Relaxed structures: P-3m1 La2O2S(01-11) on P63mc MgTe(11-20)

4 cells of La2O2S(01-11) on 2 of MgTe(11-20), with [2-1-10] along [1-100]; the film is strained by −2.4% and −4.2% in the plane and +2.6% along its normal. The learned potential PET-MAD placed the film on the substrate, for up to three pairs of terminations. DFT then relaxed up to 6 Å on each side of the interface, with the rest of the substrate held and the rest of the film rigid, and the same atoms of each slab alone.

The interface (48 La, 32 Mg, 48 O, 24 S and 32 Te atoms), relaxed in r2SCAN+rVV10:
184
Lattice="0 7.8884 0 -14.8723 0 0 0 0 50.4" pbc="T T F"
Te -10.298 1.471 7.303
Te -2.862 1.471 7.303
Te -14.012 6.427 7.306
Te -6.576 6.427 7.306
Mg -7.759 0.871 8.024
Mg -0.322 0.871 8.024
Mg -11.473 7.025 8.026
Mg -4.037 7.025 8.026
Mg -11.101 2.609 9.688
Mg -3.665 2.609 9.688
Mg -14.816 5.284 9.686
Mg -7.38 5.284 9.686
Te -13.922 2.617 9.759
Te -6.485 2.617 9.759
Te -10.201 5.275 9.756
Te -2.765 5.275 9.756
Mg -14.852 1.315 12.035
Te -10.208 1.315 12.035
Mg -7.416 1.315 12.035
Te -2.772 1.315 12.035
Te -13.926 6.574 12.035
Mg -11.134 6.574 12.035
Te -6.49 6.574 12.035
Mg -3.698 6.574 12.035
Te -13.926 2.63 14.313
Mg -11.134 2.63 14.313
Te -6.49 2.63 14.313
Mg -3.698 2.63 14.313
Mg -14.852 5.259 14.313
Te -10.208 5.259 14.313
Mg -7.416 5.259 14.313
Te -2.772 5.259 14.313
Mg -14.852 1.315 16.59
Te -10.208 1.315 16.59
Mg -7.416 1.315 16.59
Te -2.772 1.315 16.59
Te -13.926 6.574 16.59
Mg -11.134 6.574 16.59
Te -6.49 6.574 16.59
Mg -3.698 6.574 16.59
Te -13.93 2.645 18.825
Te -6.454 2.704 18.765
Mg -3.667 2.705 18.849
Mg -11.148 2.553 18.893
Te -10.215 5.182 18.873
Mg -14.824 5.284 18.907
Mg -7.422 5.303 18.887
Te -2.751 5.345 18.89
Mg -0.051 1.3 21.036
Mg -7.341 1.433 21.047
Te -10.138 1.121 21.082
Mg -3.723 6.746 21.106
Te -2.831 1.492 21.21
Mg -11.104 6.385 21.21
Te -13.879 6.597 21.194
Te -6.521 6.662 21.155
Mg -11.289 2.135 23.338
Te -14.046 2.535 23.277
Te -6.577 2.826 23.263
Mg -3.795 3.127 23.309
Mg -14.801 5.136 23.386
Te -2.642 5.654 23.386
Mg -7.584 5.476 23.451
Te -10.429 5.026 23.635
O -11.075 1.359 25.116
O -3.651 2.975 25.26
S -7.133 6.877 25.504
S -14.425 5.309 25.874
O -3.943 7.155 26.054
La -4.914 1.236 26.213
La -4.787 5.093 26.172
La -12.194 7.21 26.246
La -9.032 1.273 26.282
La -12.288 3.213 26.314
La -1.624 3.144 26.459
S -14.402 1.148 26.569
La -1.764 7.132 26.621
S -7.014 3.29 26.661
La -9.224 5.175 26.821
O -11.507 5.213 27.085
O -10.138 2.966 27.333
O -2.672 5.02 27.317
O -10.031 7.405 27.292
O -2.725 1.333 27.37
O -5.302 1.195 28.585
O -12.751 3.147 28.644
O -5.261 5.21 28.569
O -12.699 7.236 28.613
La -13.682 5.197 29.348
La -6.347 3.197 29.439
La -13.813 1.23 29.452
S -1.031 3.244 29.536
La -6.31 7.145 29.457
S -1.071 7.106 29.527
S -8.447 1.217 29.588
S -8.491 5.194 29.617
La -3.185 1.245 29.722
La -10.638 3.17 29.722
La -3.194 5.151 29.726
La -10.631 7.189 29.717
O -4.251 3.193 30.548
O -11.693 5.182 30.536
O -11.679 1.235 30.577
O -4.259 7.148 30.555
O -14.253 1.241 31.815
O -6.817 3.213 31.815
O -14.253 5.185 31.815
O -6.817 7.157 31.815
La -7.879 1.241 32.618
La -0.443 3.213 32.618
La -7.879 5.185 32.618
La -0.443 7.158 32.618
S -2.593 1.231 32.785
S -10.029 3.203 32.785
S -2.593 5.176 32.785
S -10.029 7.148 32.785
La -12.177 1.217 32.953
La -4.74 3.189 32.953
La -12.177 5.162 32.953
La -4.74 7.134 32.953
O -5.804 1.215 33.759
O -13.24 3.188 33.759
O -5.804 5.16 33.759
O -13.24 7.132 33.759
O -8.328 1.241 35.02
O -0.892 3.213 35.02
O -8.328 5.185 35.02
O -0.892 7.157 35.02
La -1.955 1.241 35.823
La -9.391 3.213 35.823
La -1.955 5.185 35.823
La -9.391 7.158 35.823
S -11.54 1.231 35.99
S -4.104 3.203 35.99
S -11.54 5.176 35.99
S -4.104 7.148 35.99
La -6.252 1.217 36.158
La -13.688 3.189 36.158
La -6.252 5.162 36.158
La -13.688 7.134 36.158
O -14.752 1.215 36.964
O -7.315 3.188 36.964
O -14.752 5.16 36.964
O -7.315 7.132 36.964
O -2.403 1.241 38.225
O -9.839 3.213 38.225
O -2.403 5.185 38.225
O -9.839 7.157 38.225
La -10.915 1.238 38.985
La -3.479 3.21 38.985
La -10.915 5.182 38.985
La -3.479 7.154 38.985
S -5.639 1.236 39.149
S -13.075 3.208 39.149
S -5.639 5.18 39.149
S -13.075 7.152 39.149
La -0.348 1.235 39.373
La -7.784 3.207 39.373
La -0.348 5.179 39.373
La -7.784 7.151 39.373
O -8.846 1.236 40.168
O -1.41 3.208 40.168
O -8.846 5.18 40.168
O -1.41 7.152 40.168
O -11.422 1.233 41.296
O -3.986 3.205 41.296
O -11.422 5.177 41.296
O -3.986 7.149 41.296
La -5.026 1.234 42.081
La -12.462 3.206 42.081
La -5.026 5.178 42.081
La -12.462 7.151 42.081
S -14.572 1.236 42.538
La -9.373 1.234 42.544
S -7.136 3.208 42.538
La -1.937 3.206 42.544
S -14.572 5.18 42.538
La -9.373 5.178 42.544
S -7.136 7.152 42.538
La -1.937 7.15 42.544
O -3.032 1.234 43.145
O -10.468 3.206 43.145
O -3.032 5.178 43.145
O -10.468 7.15 43.145

The strained slab of P-3m1 La2O2S(01-11) alone (48 La, 48 O and 24 S atoms), relaxed in r2SCAN+rVV10:
120
Lattice="0 7.8884 0 -14.8723 0 0 0 0 30.72" pbc="T T F"
O -11.05 1.229 6.559
O -3.614 3.201 6.559
O -11.051 5.173 6.559
O -3.614 7.145 6.559
S -14.367 1.228 7.219
La -4.704 1.229 7.176
La -12.14 3.201 7.176
S -6.931 3.201 7.22
S -14.367 5.173 7.22
La -4.704 5.173 7.176
La -12.14 7.145 7.176
S -6.931 7.145 7.22
La -9.049 1.229 7.626
La -1.613 3.201 7.626
La -9.049 5.173 7.626
La -1.613 7.145 7.626
O -2.654 1.229 8.418
O -10.09 3.201 8.419
O -2.654 5.173 8.418
O -10.09 7.145 8.419
O -5.247 1.228 9.553
O -12.684 3.2 9.553
O -5.247 5.172 9.553
O -12.684 7.145 9.553
La -13.744 1.23 10.352
La -6.308 3.202 10.352
La -13.744 5.174 10.352
La -6.308 7.146 10.352
S -8.457 1.229 10.574
S -1.021 3.201 10.574
S -8.457 5.173 10.574
S -1.021 7.145 10.574
La -3.176 1.228 10.745
La -10.613 3.2 10.745
La -3.176 5.172 10.745
La -10.613 7.144 10.745
O -11.687 1.226 11.525
O -4.251 3.198 11.525
O -11.687 5.17 11.525
O -4.251 7.143 11.525
O -14.223 1.237 12.784
O -6.786 3.209 12.784
O -14.223 5.181 12.784
O -6.786 7.153 12.784
La -7.849 1.238 13.588
La -0.413 3.21 13.588
La -7.849 5.182 13.588
La -0.413 7.154 13.588
S -2.562 1.228 13.754
S -9.999 3.2 13.754
S -2.562 5.172 13.754
S -9.999 7.144 13.754
La -12.146 1.214 13.923
La -4.71 3.186 13.923
La -12.146 5.158 13.923
La -4.71 7.13 13.923
O -5.774 1.212 14.729
O -13.21 3.184 14.729
O -5.774 5.156 14.729
O -13.21 7.128 14.729
O -8.298 1.237 15.99
O -0.862 3.209 15.99
O -8.298 5.181 15.99
O -0.862 7.153 15.99
La -1.924 1.238 16.793
La -9.361 3.21 16.793
La -1.924 5.182 16.793
La -9.361 7.154 16.793
S -11.51 1.228 16.959
S -4.074 3.2 16.959
S -11.51 5.172 16.959
S -4.074 7.144 16.959
La -6.221 1.214 17.128
La -13.658 3.186 17.128
La -6.221 5.158 17.128
La -13.658 7.13 17.128
O -14.721 1.212 17.934
O -7.285 3.184 17.934
O -14.721 5.156 17.934
O -7.285 7.128 17.934
O -2.373 1.237 19.195
O -9.809 3.209 19.195
O -2.373 5.181 19.195
O -9.809 7.153 19.195
La -10.885 1.234 19.955
La -3.449 3.206 19.955
La -10.885 5.178 19.955
La -3.449 7.151 19.955
S -5.609 1.232 20.118
S -13.045 3.204 20.118
S -5.609 5.176 20.118
S -13.045 7.148 20.118
La -0.318 1.231 20.343
La -7.754 3.203 20.343
La -0.318 5.176 20.343
La -7.754 7.148 20.343
O -8.816 1.232 21.137
O -1.38 3.205 21.137
O -8.816 5.177 21.137
O -1.38 7.149 21.137
O -11.392 1.23 22.266
O -3.956 3.202 22.266
O -11.392 5.174 22.266
O -3.956 7.146 22.266
La -4.996 1.231 23.05
La -12.432 3.203 23.05
La -4.996 5.175 23.05
La -12.432 7.147 23.05
S -14.542 1.232 23.508
La -9.343 1.231 23.514
S -7.106 3.205 23.508
La -1.907 3.203 23.514
S -14.542 5.177 23.508
La -9.343 5.175 23.514
S -7.106 7.149 23.508
La -1.907 7.147 23.514
O -3.002 1.23 24.114
O -10.438 3.202 24.114
O -3.002 5.174 24.114
O -10.438 7.146 24.114
